Relaxed structures from a DFT study of IrF6 adsorbed on Ir(211)

They can include metastable forms and reference structures, such as a clean host or a free molecule. Learned potentials proposed many of the starting structures, and made any amorphous part.

A slab (F6Ir73), relaxed in rev-vdW-DF2 with the first 36 atoms held:
79
Lattice="10.5678 0 0 -2.1136 10.3543 0 0 0 25" pbc="T T F"
Ir 9.511 0.863 6
Ir 7.397 2.589 6
Ir 5.284 4.314 6
Ir 3.17 6.04 6
Ir 1.057 7.766 6
Ir -1.057 9.492 6
Ir 3.523 0 6.788
Ir 1.409 1.726 6.788
Ir -0.705 3.451 6.788
Ir 7.75 5.177 6.788
Ir 5.636 6.903 6.788
Ir 3.523 8.629 6.788
Ir 5.988 0.863 7.575
Ir 3.875 2.589 7.575
Ir 1.761 4.314 7.575
Ir -0.352 6.04 7.575
Ir 8.102 7.766 7.575
Ir 5.988 9.492 7.575
Ir 0 0 8.363
Ir 8.454 1.726 8.363
Ir 6.341 3.451 8.363
Ir 4.227 5.177 8.363
Ir 2.114 6.903 8.363
Ir 0 8.629 8.363
Ir 2.466 0.863 9.151
Ir 0.352 2.589 9.151
Ir 8.806 4.314 9.151
Ir 6.693 6.04 9.151
Ir 4.579 7.766 9.151
Ir 2.466 9.492 9.151
Ir 7.045 0 9.938
Ir 4.932 1.726 9.938
Ir 2.818 3.451 9.938
Ir 0.705 5.177 9.938
Ir -1.409 6.903 9.938
Ir 7.045 8.629 9.938
Ir 9.501 0.843 10.705
Ir 7.376 2.576 10.704
Ir 5.261 4.299 10.719
Ir 3.154 6.017 10.717
Ir 1.037 7.747 10.714
Ir -1.073 9.468 10.714
Ir 9.847 3.434 11.447
Ir 1.394 10.335 11.447
Ir 1.391 1.698 11.456
Ir 7.722 5.16 11.455
Ir 5.599 6.892 11.497
Ir 3.506 8.595 11.455
Ir 5.993 0.864 12.267
Ir 3.912 2.576 12.318
Ir 1.778 4.314 12.26
Ir -0.352 6.054 12.257
Ir 8.084 7.794 12.305
Ir 6 9.495 12.262
Ir 0.004 0.007 13.142
Ir 8.472 1.755 13.055
Ir 6.343 3.459 13.148
Ir 4.227 5.171 13.136
Ir 2.104 6.906 13.122
Ir -0.01 8.635 13.14
Ir 2.43 9.487 13.73
Ir 2.445 0.851 13.778
Ir 0.333 2.589 13.77
Ir 8.808 4.301 13.77
Ir 6.7 6.011 13.782
Ir 4.567 7.775 13.79
Ir 7.059 0.021 14.464
Ir 2.741 3.387 14.517
Ir 0.654 5.111 14.502
Ir 9.123 6.817 14.513
Ir 4.844 1.629 14.589
Ir 7.034 8.526 14.583
F 4.027 7.996 15.818
F 8.013 0.813 16.08
F 5.103 0.71 16.629
F 6.328 8.69 16.75
Ir 4.605 9.76 16.906
F 3.502 8.718 18.018
F 7.118 0.562 18.336

A slab (F6Ir73, net moment 1.3 μB), relaxed in rev-vdW-DF2 with the first 36 atoms held:
79
Lattice="10.5678 0 0 -2.1136 10.3543 0 0 0 25" pbc="T T F"
Ir 9.511 0.863 6
Ir 7.397 2.589 6
Ir 5.284 4.314 6
Ir 3.17 6.04 6
Ir 1.057 7.766 6
Ir -1.057 9.492 6
Ir 3.523 0 6.788
Ir 1.409 1.726 6.788
Ir -0.705 3.451 6.788
Ir 7.75 5.177 6.788
Ir 5.636 6.903 6.788
Ir 3.523 8.629 6.788
Ir 5.988 0.863 7.575
Ir 3.875 2.589 7.575
Ir 1.761 4.314 7.575
Ir -0.352 6.04 7.575
Ir 8.102 7.766 7.575
Ir 5.988 9.492 7.575
Ir 0 0 8.363
Ir 8.454 1.726 8.363
Ir 6.341 3.451 8.363
Ir 4.227 5.177 8.363
Ir 2.114 6.903 8.363
Ir 0 8.629 8.363
Ir 2.466 0.863 9.151
Ir 0.352 2.589 9.151
Ir 8.806 4.314 9.151
Ir 6.693 6.04 9.151
Ir 4.579 7.766 9.151
Ir 2.466 9.492 9.151
Ir 7.045 0 9.938
Ir 4.932 1.726 9.938
Ir 2.818 3.451 9.938
Ir 0.705 5.177 9.938
Ir -1.409 6.903 9.938
Ir 7.045 8.629 9.938
Ir 9.496 0.841 10.715
Ir 7.379 2.566 10.719
Ir 5.266 4.295 10.715
Ir 3.158 6.024 10.712
Ir 1.043 7.749 10.717
Ir -1.07 9.476 10.712
Ir 1.393 1.705 11.445
Ir 5.619 6.883 11.445
Ir 9.84 3.423 11.452
Ir 7.726 5.148 11.452
Ir 3.492 8.612 11.479
Ir 1.399 10.321 11.479
Ir 5.989 0.863 12.311
Ir 3.896 2.581 12.276
Ir 1.771 4.32 12.253
Ir -0.347 6.046 12.251
Ir 8.105 7.777 12.253
Ir 5.977 9.51 12.276
Ir 0.003 0.01 13.146
Ir 8.455 1.731 13.133
Ir 6.346 3.453 13.134
Ir 4.236 5.182 13.146
Ir 2.116 6.894 13.125
Ir -0.009 8.629 13.125
Ir 2.428 0.868 13.763
Ir 0.335 2.576 13.768
Ir 8.8 4.306 13.77
Ir 6.684 6.02 13.768
Ir 4.592 7.73 13.763
Ir 2.453 9.476 13.813
Ir 4.86 1.726 14.532
Ir 2.732 3.411 14.495
Ir 0.645 5.107 14.499
Ir 9.102 6.83 14.499
Ir 7.023 8.536 14.495
Ir 4.947 10.284 14.532
F 2.137 9.088 15.918
F 4.734 1.506 16.602
F 4.756 10.117 16.602
Ir 2.939 10.071 17.486
F 3.324 8.389 18.24
F 1.214 10.111 18.241
F 5.81 0.644 18.938

A slab (F6Ir73), relaxed in rev-vdW-DF2 with the first 36 atoms held:
79
Lattice="10.5678 0 0 -2.1136 10.3543 0 0 0 25" pbc="T T F"
Ir 9.511 0.863 6
Ir 7.397 2.589 6
Ir 5.284 4.314 6
Ir 3.17 6.04 6
Ir 1.057 7.766 6
Ir -1.057 9.492 6
Ir 3.523 0 6.788
Ir 1.409 1.726 6.788
Ir -0.705 3.451 6.788
Ir 7.75 5.177 6.788
Ir 5.636 6.903 6.788
Ir 3.523 8.629 6.788
Ir 5.988 0.863 7.575
Ir 3.875 2.589 7.575
Ir 1.761 4.314 7.575
Ir -0.352 6.04 7.575
Ir 8.102 7.766 7.575
Ir 5.988 9.492 7.575
Ir 0 0 8.363
Ir 8.454 1.726 8.363
Ir 6.341 3.451 8.363
Ir 4.227 5.177 8.363
Ir 2.114 6.903 8.363
Ir 0 8.629 8.363
Ir 2.466 0.863 9.151
Ir 0.352 2.589 9.151
Ir 8.806 4.314 9.151
Ir 6.693 6.04 9.151
Ir 4.579 7.766 9.151
Ir 2.466 9.492 9.151
Ir 7.045 0 9.938
Ir 4.932 1.726 9.938
Ir 2.818 3.451 9.938
Ir 0.705 5.177 9.938
Ir -1.409 6.903 9.938
Ir 7.045 8.629 9.938
Ir 9.493 0.84 10.72
Ir 7.385 2.571 10.718
Ir 5.266 4.293 10.712
Ir 3.159 6.023 10.714
Ir 1.046 7.747 10.715
Ir -1.071 9.466 10.712
Ir 5.621 6.885 11.448
Ir 1.394 1.697 11.452
Ir 9.848 3.426 11.451
Ir 7.731 5.152 11.454
Ir 3.501 8.612 11.48
Ir 1.405 10.32 11.486
Ir 5.993 0.874 12.258
Ir 3.903 2.579 12.287
Ir 1.78 4.317 12.255
Ir -0.351 6.048 12.256
Ir 8.092 7.786 12.283
Ir 6.001 9.504 12.31
Ir 0.013 0.01 13.119
Ir 8.438 1.709 13.146
Ir 6.351 3.462 13.129
Ir 4.24 5.184 13.14
Ir 2.123 6.893 13.123
Ir 0 8.634 13.128
Ir 2.448 0.868 13.77
Ir 0.343 2.576 13.77
Ir 8.804 4.286 13.768
Ir 6.697 6.024 13.775
Ir 4.612 7.73 13.766
Ir 2.442 9.471 13.8
Ir 4.883 1.76 14.543
Ir 2.743 3.4 14.501
Ir 0.654 5.101 14.499
Ir 9.147 6.798 14.495
Ir 7.032 8.556 14.567
Ir 4.863 10.279 14.578
F 2.39 9.123 15.897
F 7.617 8.893 16.35
F 5.288 1.491 16.552
Ir 4.065 9.963 16.798
F 4.749 8.219 17.088
F 7.615 0.355 17.766
F 2.837 9.999 18.281

A slab (F6Ir73), relaxed in rev-vdW-DF2 with the first 36 atoms held:
79
Lattice="10.5678 0 0 -2.1136 10.3543 0 0 0 25" pbc="T T F"
Ir 9.511 0.863 6
Ir 7.397 2.589 6
Ir 5.284 4.314 6
Ir 3.17 6.04 6
Ir 1.057 7.766 6
Ir -1.057 9.492 6
Ir 3.523 0 6.788
Ir 1.409 1.726 6.788
Ir -0.705 3.451 6.788
Ir 7.75 5.177 6.788
Ir 5.636 6.903 6.788
Ir 3.523 8.629 6.788
Ir 5.988 0.863 7.575
Ir 3.875 2.589 7.575
Ir 1.761 4.314 7.575
Ir -0.352 6.04 7.575
Ir 8.102 7.766 7.575
Ir 5.988 9.492 7.575
Ir 0 0 8.363
Ir 8.454 1.726 8.363
Ir 6.341 3.451 8.363
Ir 4.227 5.177 8.363
Ir 2.114 6.903 8.363
Ir 0 8.629 8.363
Ir 2.466 0.863 9.151
Ir 0.352 2.589 9.151
Ir 8.806 4.314 9.151
Ir 6.693 6.04 9.151
Ir 4.579 7.766 9.151
Ir 2.466 9.492 9.151
Ir 7.045 0 9.938
Ir 4.932 1.726 9.938
Ir 2.818 3.451 9.938
Ir 0.705 5.177 9.938
Ir -1.409 6.903 9.938
Ir 7.045 8.629 9.938
Ir 9.495 0.848 10.711
Ir 7.38 2.566 10.711
Ir 5.268 4.291 10.718
Ir 3.151 6.024 10.715
Ir 1.041 7.753 10.711
Ir -1.071 9.474 10.718
Ir 9.848 3.432 11.447
Ir 3.503 8.612 11.448
Ir 1.392 1.696 11.472
Ir 7.727 5.149 11.452
Ir 5.611 6.879 11.453
Ir 1.373 10.343 11.489
Ir 5.973 0.889 12.281
Ir 3.867 2.6 12.312
Ir 1.784 4.309 12.277
Ir -0.34 6.041 12.256
Ir 8.105 7.774 12.252
Ir 5.992 9.507 12.256
Ir 10.558 0.003 13.121
Ir 8.46 1.738 13.141
Ir 6.347 3.463 13.131
Ir 4.228 5.182 13.114
Ir 2.123 6.914 13.144
Ir 0 8.621 13.131
Ir 2.45 0.86 13.794
Ir 0.309 2.6 13.763
Ir 8.782 4.305 13.769
Ir 6.683 6.037 13.77
Ir 4.572 7.752 13.77
Ir 2.474 9.465 13.768
Ir 4.971 1.658 14.548
Ir 0.605 5.148 14.495
Ir 9.096 6.836 14.498
Ir 6.989 8.559 14.5
Ir 4.901 10.271 14.497
Ir 2.788 3.401 14.575
F 2.018 0.806 15.837
F 2.764 4.329 16.389
F 4.856 1.93 16.582
Ir 2.857 2.325 17.046
F 1.039 2.67 17.505
F 3.031 0.728 18.011
F 3.601 3.303 18.466

A slab (F6Ir73), relaxed in rev-vdW-DF2 with the first 36 atoms held:
79
Lattice="10.5678 0 0 -2.1136 10.3543 0 0 0 25" pbc="T T F"
Ir 9.511 0.863 6
Ir 7.397 2.589 6
Ir 5.284 4.314 6
Ir 3.17 6.04 6
Ir 1.057 7.766 6
Ir -1.057 9.492 6
Ir 3.523 0 6.788
Ir 1.409 1.726 6.788
Ir -0.705 3.451 6.788
Ir 7.75 5.177 6.788
Ir 5.636 6.903 6.788
Ir 3.523 8.629 6.788
Ir 5.988 0.863 7.575
Ir 3.875 2.589 7.575
Ir 1.761 4.314 7.575
Ir -0.352 6.04 7.575
Ir 8.102 7.766 7.575
Ir 5.988 9.492 7.575
Ir 0 0 8.363
Ir 8.454 1.726 8.363
Ir 6.341 3.451 8.363
Ir 4.227 5.177 8.363
Ir 2.114 6.903 8.363
Ir 0 8.629 8.363
Ir 2.466 0.863 9.151
Ir 0.352 2.589 9.151
Ir 8.806 4.314 9.151
Ir 6.693 6.04 9.151
Ir 4.579 7.766 9.151
Ir 2.466 9.492 9.151
Ir 7.045 0 9.938
Ir 4.932 1.726 9.938
Ir 2.818 3.451 9.938
Ir 0.705 5.177 9.938
Ir -1.409 6.903 9.938
Ir 7.045 8.629 9.938
Ir 9.499 0.846 10.712
Ir 7.383 2.565 10.712
Ir 5.266 4.292 10.715
Ir 3.15 6.021 10.712
Ir 1.043 7.75 10.712
Ir -1.071 9.473 10.718
Ir 9.849 3.431 11.447
Ir 3.505 8.61 11.447
Ir 1.398 1.692 11.477
Ir 7.73 5.147 11.454
Ir 5.611 6.877 11.454
Ir 1.379 10.337 11.477
Ir 5.971 0.89 12.283
Ir 3.882 2.595 12.308
Ir 1.792 4.302 12.283
Ir -0.34 6.046 12.253
Ir 8.108 7.773 12.253
Ir 5.992 9.504 12.253
Ir 10.562 0.003 13.132
Ir 8.462 1.737 13.14
Ir 6.35 3.46 13.119
Ir 4.234 5.188 13.118
Ir 2.123 6.913 13.141
Ir 0.004 8.623 13.132
Ir 2.459 0.855 13.788
Ir 0.318 2.595 13.766
Ir 8.79 4.305 13.77
Ir 6.69 6.036 13.77
Ir 4.574 7.747 13.77
Ir 2.479 9.458 13.766
Ir 0.619 5.135 14.492
Ir 9.103 6.834 14.498
Ir 6.989 8.56 14.498
Ir 4.908 10.261 14.492
Ir 4.93 1.667 14.567
Ir 2.76 3.438 14.567
F 2.298 0.662 15.852
F 5.479 2.053 16.481
F 3.062 4.062 16.471
Ir 3.434 2.054 16.998
F 3.871 0.376 17.746
F 1.696 2.177 17.728
F 4.215 3.004 18.407
